Relaxed crystal structures

Ag3NbTe2Se2 (Cmm2), relaxed in r2SCAN+rVV10:
{"group": "Cmm2", "cell": {"a": 8.57, "b": 9.068, "c": 6.213}, "sites": [["Ag", "2a", 0, 0, 0], ["Ag", "4c", 0.25, 0.25, 0.4936], ["Nb", "2a", 0, 0, 0.499], ["Te", "4d", 0.2607, 0, 0.2481], ["Se", "4e", 0, 0.2218, 0.7291]]}

Li2Tl2SnTe4 (Fmm2), relaxed in r2SCAN+rVV10:
{"group": "Fmm2", "cell": {"a": 12.022, "b": 12.266, "c": 7.358}, "sites": [["Li", "8c", 0, 0.1167, 0], ["Tl", "8b", 0.25, 0.25, 0.117], ["Sn", "4a", 0, 0, 0.5857], ["Te", "8c", 0, 0.1776, 0.3553], ["Te", "8d", 0.1758, 0, 0.8313]]}

Li2Tl2SnTe4 (Ibam), relaxed in r2SCAN+rVV10:
{"group": "Ibam", "cell": {"a": 6.244, "b": 12.412, "c": 14.855}, "sites": [["Tl", "8j", 0.262, 0.1105, 0], ["Li", "8g", 0, 0.2309, 0.25], ["Sn", "4b", 0.5, 0, 0.25], ["Te", "16k", 0.2303, 0.3724, 0.1332]]}
